Relaxed structures from a DFT study of the reaction Si-H* + SiMe3Cl → Si-Cl* + SiHMe3 (ligand's swap with surface hydrogen) on Si(100)-(2×1), with one H on each dimer atom

They can include metastable forms and reference structures, such as a clean host or a free molecule. Learned potentials proposed many of the starting structures, and made any amorphous part.

A slab (C3ClH33Si57), relaxed in r2SCAN+rVV10 with the first 32 atoms held:
94
Lattice="10.8715 0 0 0 10.8715 0 0 0 27.5" pbc="T T F"
H 0.806 0.806 6.005
H 6.239 0.804 6
H 1.912 1.912 6.005
H 7.35 1.914 6
H 3.524 3.524 6.005
H 8.957 3.522 6
H 4.63 4.63 6.005
H 10.068 4.632 6
H 0.804 6.239 6
H 6.242 6.242 6.005
H 7.348 7.348 6.005
H 1.914 7.35 6
H 3.522 8.957 6
H 8.959 8.959 6.005
H 4.632 10.068 6
H 10.066 10.066 6.005
Si 0 0 6.928
Si 5.436 0 6.928
Si 2.718 2.718 6.928
Si 8.154 2.718 6.928
Si 0 5.436 6.928
Si 5.436 5.436 6.928
Si 2.718 8.154 6.928
Si 8.154 8.154 6.928
Si 4.077 1.359 8.287
Si 9.513 1.359 8.287
Si 1.359 4.077 8.287
Si 6.795 4.077 8.287
Si 4.077 6.795 8.287
Si 9.513 6.795 8.287
Si 1.359 9.513 8.287
Si 6.795 9.513 8.287
Si 8.13 0.024 9.644
Si 5.459 2.695 9.644
Si 10.848 2.741 9.643
Si 8.177 5.412 9.642
Si 2.695 5.459 9.644
Si 0.023 8.131 9.644
Si 5.413 8.177 9.643
Si 2.742 10.848 9.642
Si 1.36 1.359 10.915
Si 4.077 4.076 10.92
Si 6.795 6.794 10.915
Si 9.512 9.513 10.918
Si 6.794 1.359 11.085
Si 9.511 4.076 11.083
Si 1.359 6.794 11.084
Si 4.078 9.514 11.083
Si 0.002 0.001 12.231
Si 2.717 2.716 12.234
Si 5.437 5.437 12.233
Si 8.153 8.151 12.231
Si 5.436 0 12.487
Si 8.153 2.718 12.486
Si 10.869 5.434 12.482
Si 2.72 8.156 12.483
Si 9.591 1.282 13.723
Si 3.998 1.434 13.729
Si 1.431 3.998 13.723
Si 6.72 4.156 13.728
Si 4.156 6.722 13.723
Si 9.436 6.869 13.723
Si 6.872 9.434 13.723
Si 1.284 9.589 13.723
Si 2.208 0.505 14.948
Si 0.506 2.21 14.948
Si 4.919 3.235 14.934
Si 3.218 4.936 14.936
Si 7.649 5.945 14.948
Si 5.944 7.647 14.948
Si 10.37 8.655 14.94
Si 8.67 10.355 14.931
H 2.583 0.123 16.342
H 0.128 2.59 16.341
H 5.281 2.875 16.334
H 2.845 5.308 16.333
H 8.031 5.569 16.341
H 5.565 8.024 16.342
H 10.743 8.281 16.336
H 8.307 10.718 16.328
H 5.913 0.058 16.937
H 8.084 2.221 16.95
C 5.602 0.339 17.946
H 4.753 1.022 17.859
H 7.135 3.382 17.885
C 7.807 2.524 17.963
H 8.713 2.85 18.476
H 5.256 10.308 18.455
Si 6.987 1.138 18.899
Cl 8.434 10.544 19.237
H 5.639 2.494 20.45
C 6.401 1.718 20.564
H 5.964 0.897 21.135
H 7.223 2.135 21.148

A slab (C3ClH33Si57), relaxed in r2SCAN+rVV10 with the first 32 atoms held:
94
Lattice="10.8715 0 0 0 10.8715 0 0 0 27.5" pbc="T T F"
H 0.806 0.806 6.005
H 6.239 0.804 6
H 1.912 1.912 6.005
H 7.35 1.914 6
H 3.524 3.524 6.005
H 8.957 3.522 6
H 4.63 4.63 6.005
H 10.068 4.632 6
H 0.804 6.239 6
H 6.242 6.242 6.005
H 7.348 7.348 6.005
H 1.914 7.35 6
H 3.522 8.957 6
H 8.959 8.959 6.005
H 4.632 10.068 6
H 10.066 10.066 6.005
Si 0 0 6.928
Si 5.436 0 6.928
Si 2.718 2.718 6.928
Si 8.154 2.718 6.928
Si 0 5.436 6.928
Si 5.436 5.436 6.928
Si 2.718 8.154 6.928
Si 8.154 8.154 6.928
Si 4.077 1.359 8.287
Si 9.513 1.359 8.287
Si 1.359 4.077 8.287
Si 6.795 4.077 8.287
Si 4.077 6.795 8.287
Si 9.513 6.795 8.287
Si 1.359 9.513 8.287
Si 6.795 9.513 8.287
Si 8.13 0.024 9.644
Si 5.459 2.694 9.645
Si 10.848 2.74 9.642
Si 8.176 5.412 9.642
Si 2.696 5.457 9.644
Si 0.023 8.131 9.644
Si 5.413 8.178 9.643
Si 2.743 10.849 9.642
Si 1.361 1.36 10.915
Si 4.077 4.075 10.92
Si 6.795 6.795 10.916
Si 9.51 9.512 10.918
Si 6.793 1.357 11.088
Si 9.509 4.074 11.081
Si 1.36 6.795 11.082
Si 4.082 9.517 11.083
Si 0.003 0 12.228
Si 2.72 2.713 12.236
Si 5.438 5.435 12.232
Si 8.149 8.155 12.235
Si 5.436 0.002 12.496
Si 8.151 2.717 12.488
Si 10.868 5.432 12.477
Si 2.723 8.157 12.477
Si 9.592 1.281 13.722
Si 3.999 1.436 13.74
Si 1.43 4 13.718
Si 6.716 4.153 13.731
Si 4.156 6.725 13.718
Si 9.436 6.865 13.717
Si 6.869 9.434 13.738
Si 1.29 9.591 13.716
Si 0.507 2.211 14.941
Si 4.911 3.245 14.941
Si 3.212 4.944 14.929
Si 7.649 5.943 14.944
Si 10.379 8.649 14.927
Si 8.682 10.348 14.929
Si 2.207 0.504 14.951
Si 5.942 7.642 14.952
H 2.563 0.119 16.347
H 0.126 2.59 16.336
H 5.256 2.907 16.348
H 2.837 5.318 16.326
H 8.033 5.571 16.34
H 5.559 8 16.349
H 10.751 8.278 16.326
H 8.347 10.705 16.334
H 8.285 2.067 17.087
Cl 5.557 0.146 17.435
H 7.117 3.237 17.706
C 7.775 2.414 17.988
H 8.533 2.81 18.669
H 8.569 10.163 18.666
Si 6.831 1.047 18.825
C 7.963 10.591 19.466
H 5.042 2.462 19.773
H 7.393 9.781 19.927
H 8.64 0.13 20.22
C 5.741 1.724 20.172
H 5.161 0.93 20.646
H 6.343 2.212 20.942

A slab (C3ClH33Si57), relaxed in r2SCAN+rVV10 with the first 32 atoms held:
94
Lattice="10.8715 0 0 0 10.8715 0 0 0 27.5" pbc="T T F"
H 0.806 0.806 6.005
H 6.239 0.804 6
H 1.912 1.912 6.005
H 7.35 1.914 6
H 3.524 3.524 6.005
H 8.957 3.522 6
H 4.63 4.63 6.005
H 10.068 4.632 6
H 0.804 6.239 6
H 6.242 6.242 6.005
H 7.348 7.348 6.005
H 1.914 7.35 6
H 3.522 8.957 6
H 8.959 8.959 6.005
H 4.632 10.068 6
H 10.066 10.066 6.005
Si 0 0 6.928
Si 5.436 0 6.928
Si 2.718 2.718 6.928
Si 8.154 2.718 6.928
Si 0 5.436 6.928
Si 5.436 5.436 6.928
Si 2.718 8.154 6.928
Si 8.154 8.154 6.928
Si 4.077 1.359 8.287
Si 9.513 1.359 8.287
Si 1.359 4.077 8.287
Si 6.795 4.077 8.287
Si 4.077 6.795 8.287
Si 9.513 6.795 8.287
Si 1.359 9.513 8.287
Si 6.795 9.513 8.287
Si 8.13 0.023 9.644
Si 5.459 2.695 9.643
Si 10.848 2.742 9.643
Si 8.177 5.412 9.642
Si 2.694 5.459 9.644
Si 0.023 8.13 9.644
Si 5.413 8.177 9.643
Si 2.742 10.848 9.642
Si 1.361 1.36 10.915
Si 4.076 4.076 10.917
Si 6.795 6.794 10.916
Si 9.513 9.512 10.918
Si 6.794 1.359 11.084
Si 9.513 4.079 11.084
Si 1.358 6.794 11.086
Si 4.076 9.512 11.084
Si 0.003 0.001 12.229
Si 2.718 2.717 12.234
Si 5.435 5.435 12.23
Si 8.154 8.15 12.233
Si 5.434 0 12.485
Si 8.154 2.72 12.482
Si 0 5.436 12.49
Si 2.717 8.154 12.486
Si 9.594 1.286 13.717
Si 3.998 1.434 13.728
Si 1.435 3.997 13.729
Si 6.718 4.154 13.722
Si 4.153 6.717 13.723
Si 9.436 6.873 13.731
Si 6.87 9.434 13.72
Si 1.282 9.592 13.725
Si 2.209 0.507 14.95
Si 4.93 3.224 14.943
Si 3.226 4.927 14.944
Si 7.645 5.941 14.946
Si 5.941 7.646 14.943
Si 10.366 8.667 14.947
Si 8.661 10.37 14.927
Si 0.505 2.209 14.951
H 2.59 0.126 16.342
H 0.122 2.588 16.343
H 5.311 2.848 16.338
H 2.851 5.307 16.339
H 8.019 5.551 16.338
H 5.553 8.029 16.334
H 10.748 8.295 16.341
H 8.275 10.769 16.308
H 8.186 8.299 17.359
H 6.51 10.852 17.826
C 8.152 8.104 18.433
H 7.279 7.477 18.629
H 9.046 7.536 18.697
C 6.551 10.687 18.904
Cl 9.747 10.814 18.927
H 5.64 10.156 19.197
H 6.546 0.789 19.396
Si 8.047 9.695 19.39
C 8.082 9.391 21.224
H 7.219 8.793 21.527
H 8.986 8.855 21.518
H 8.052 10.33 21.777

A slab (C3ClH33Si57), relaxed in r2SCAN+rVV10 with the first 32 atoms held:
94
Lattice="10.8715 0 0 0 10.8715 0 0 0 27.5" pbc="T T F"
H 0.806 0.806 6.006
H 6.239 0.804 6
H 1.912 1.912 6.006
H 7.35 1.914 6
H 3.524 3.524 6.006
H 8.957 3.522 6
H 4.63 4.63 6.006
H 10.068 4.632 6
H 0.804 6.239 6
H 6.242 6.242 6.006
H 7.348 7.348 6.006
H 1.914 7.35 6
H 3.522 8.957 6
H 8.959 8.959 6.006
H 4.632 10.068 6
H 10.066 10.066 6.006
Si 0 0 6.928
Si 5.436 0 6.928
Si 2.718 2.718 6.928
Si 8.154 2.718 6.928
Si 0 5.436 6.928
Si 5.436 5.436 6.928
Si 2.718 8.154 6.928
Si 8.154 8.154 6.928
Si 4.077 1.359 8.287
Si 9.513 1.359 8.287
Si 1.359 4.077 8.287
Si 6.795 4.077 8.287
Si 4.077 6.795 8.287
Si 9.513 6.795 8.287
Si 1.359 9.513 8.287
Si 6.795 9.513 8.287
Si 8.13 0.025 9.645
Si 5.46 2.695 9.645
Si 10.847 2.741 9.643
Si 8.177 5.411 9.642
Si 2.696 5.458 9.644
Si 0.023 8.132 9.644
Si 5.413 8.177 9.643
Si 2.741 10.849 9.642
Si 1.358 1.359 10.916
Si 4.079 4.077 10.92
Si 6.794 6.793 10.915
Si 9.513 9.515 10.919
Si 6.796 1.361 11.088
Si 9.507 4.072 11.083
Si 1.359 6.794 11.082
Si 4.08 9.517 11.081
Si 10.87 0.005 12.235
Si 2.718 2.716 12.231
Si 5.441 5.434 12.236
Si 8.153 8.152 12.228
Si 5.437 0.004 12.488
Si 8.152 2.717 12.497
Si 10.867 5.431 12.476
Si 2.722 8.158 12.476
Si 9.592 1.284 13.738
Si 4 1.439 13.729
Si 1.428 3.998 13.716
Si 6.718 4.155 13.741
Si 4.153 6.725 13.717
Si 9.434 6.863 13.715
Si 6.873 9.434 13.723
Si 1.289 9.59 13.716
Si 2.211 0.506 14.943
Si 4.907 3.245 14.94
Si 3.208 4.943 14.927
Si 5.943 7.647 14.942
Si 10.378 8.645 14.926
Si 8.681 10.342 14.929
Si 0.512 2.213 14.952
Si 7.649 5.948 14.951
H 2.586 0.122 16.337
H 0.154 2.596 16.348
H 5.241 2.902 16.348
H 2.832 5.319 16.323
H 8.033 5.591 16.347
H 5.562 8.026 16.336
H 10.75 8.272 16.324
H 8.328 10.675 16.335
H 6.089 10.725 17.045
Cl 7.993 2.582 17.419
H 4.891 1.002 17.646
C 5.72 0.358 17.94
H 5.327 10.464 18.616
H 8.807 10.44 18.7
Si 7.061 1.319 18.8
C 8.38 0.199 19.482
H 5.624 3.115 19.693
H 9.189 0.777 19.93
C 6.349 2.419 20.119
H 7.962 10.417 20.252
H 7.13 3.003 20.609
H 5.839 1.824 20.881
